Relaxed structures from a DFT study of PF adsorbed on Co(0001)

They can include metastable forms and reference structures, such as a clean host or a free molecule. Learned potentials proposed many of the starting structures, and made any amorphous part.

A slab (Co64FP, net moment 102.4 μB), relaxed in rev-vdW-DF2 with the first 32 atoms held:
66
Lattice="9.913 0 0 -4.9565 8.5849 0 0 0 22.5" pbc="T T F"
Co 0 1.431 6
Co 2.478 1.431 6
Co 4.957 1.431 6
Co 7.435 1.431 6
Co -1.239 3.577 6
Co 1.239 3.577 6
Co 3.717 3.577 6
Co 6.196 3.577 6
Co -2.478 5.723 6
Co 0 5.723 6
Co 2.478 5.723 6
Co 4.957 5.723 6
Co -3.717 7.87 6
Co -1.239 7.87 6
Co 1.239 7.87 6
Co 3.717 7.87 6
Co 1.239 0.715 8.001
Co 3.717 0.715 8.001
Co 6.196 0.715 8.001
Co 8.674 0.715 8.001
Co 0 2.862 8.001
Co 2.478 2.862 8.001
Co 4.957 2.862 8.001
Co 7.435 2.862 8.001
Co -1.239 5.008 8.001
Co 1.239 5.008 8.001
Co 3.717 5.008 8.001
Co 6.196 5.008 8.001
Co -2.478 7.154 8.001
Co 0 7.154 8.001
Co 2.478 7.154 8.001
Co 4.957 7.154 8.001
Co 0.004 1.428 10.034
Co 2.483 1.426 10.047
Co 4.961 1.427 10.035
Co 7.44 1.424 10.039
Co -1.231 3.576 10.039
Co 1.251 3.572 10.033
Co 3.717 3.572 10.033
Co 6.199 3.575 10.038
Co -2.473 5.721 10.035
Co 0.006 5.728 10.034
Co 2.483 5.721 10.049
Co 4.961 5.726 10.033
Co -3.711 7.868 10.047
Co -1.235 7.867 10.049
Co 1.238 7.862 10.034
Co 3.727 7.862 10.033
Co 1.238 0.716 11.983
Co 3.723 0.715 11.984
Co 6.195 0.721 11.977
Co 8.681 0.721 11.977
Co -0.002 2.853 11.977
Co 2.481 2.85 11.99
Co 4.964 2.853 11.977
Co 7.437 2.86 11.975
Co -1.244 5.006 11.977
Co 1.162 4.958 12.012
Co 3.798 4.961 12.012
Co 6.207 5.005 11.977
Co -2.475 7.149 11.984
Co -0.006 7.157 11.992
Co 2.483 7.245 12.012
Co 4.968 7.157 11.99
P 2.477 5.723 13.481
F 2.468 5.727 15.084

A slab (Co64FP, net moment 102.8 μB), relaxed in rev-vdW-DF2 with the first 32 atoms held:
66
Lattice="9.913 0 0 -4.9565 8.5849 0 0 0 22.5" pbc="T T F"
Co 0 1.431 6
Co 2.478 1.431 6
Co 4.957 1.431 6
Co 7.435 1.431 6
Co -1.239 3.577 6
Co 1.239 3.577 6
Co 3.717 3.577 6
Co 6.196 3.577 6
Co -2.478 5.723 6
Co 0 5.723 6
Co 2.478 5.723 6
Co 4.957 5.723 6
Co -3.717 7.87 6
Co -1.239 7.87 6
Co 1.239 7.87 6
Co 3.717 7.87 6
Co 1.239 0.715 8.001
Co 3.717 0.715 8.001
Co 6.196 0.715 8.001
Co 8.674 0.715 8.001
Co 0 2.862 8.001
Co 2.478 2.862 8.001
Co 4.957 2.862 8.001
Co 7.435 2.862 8.001
Co -1.239 5.008 8.001
Co 1.239 5.008 8.001
Co 3.717 5.008 8.001
Co 6.196 5.008 8.001
Co -2.478 7.154 8.001
Co 0 7.154 8.001
Co 2.478 7.154 8.001
Co 4.957 7.154 8.001
Co 0.005 1.428 10.039
Co 2.483 1.428 10.038
Co 4.961 1.427 10.041
Co 7.44 1.427 10.04
Co -1.234 3.574 10.039
Co 1.244 3.575 10.039
Co 3.723 3.57 10.018
Co 6.201 3.573 10.04
Co -2.473 5.721 10.04
Co 0.005 5.721 10.04
Co 2.484 5.722 10.047
Co 4.962 5.72 10.047
Co -3.708 7.868 10.018
Co -1.234 7.867 10.041
Co 1.241 7.868 10.018
Co 3.721 7.866 10.047
Co 1.242 0.717 11.974
Co 3.721 0.714 11.983
Co 6.197 0.717 11.976
Co 8.677 0.721 11.995
Co 0.002 2.86 11.977
Co 2.478 2.858 11.974
Co 4.962 2.857 11.976
Co 7.439 2.86 11.977
Co 3.72 4.944 12.024
Co -1.236 5.005 11.977
Co 1.236 5.003 11.995
Co 6.204 5.003 11.994
Co -2.472 7.151 11.976
Co -0.001 7.152 11.976
Co 2.427 7.183 12.026
Co 5.013 7.184 12.024
P 3.723 6.435 13.534
F 3.736 6.427 15.137
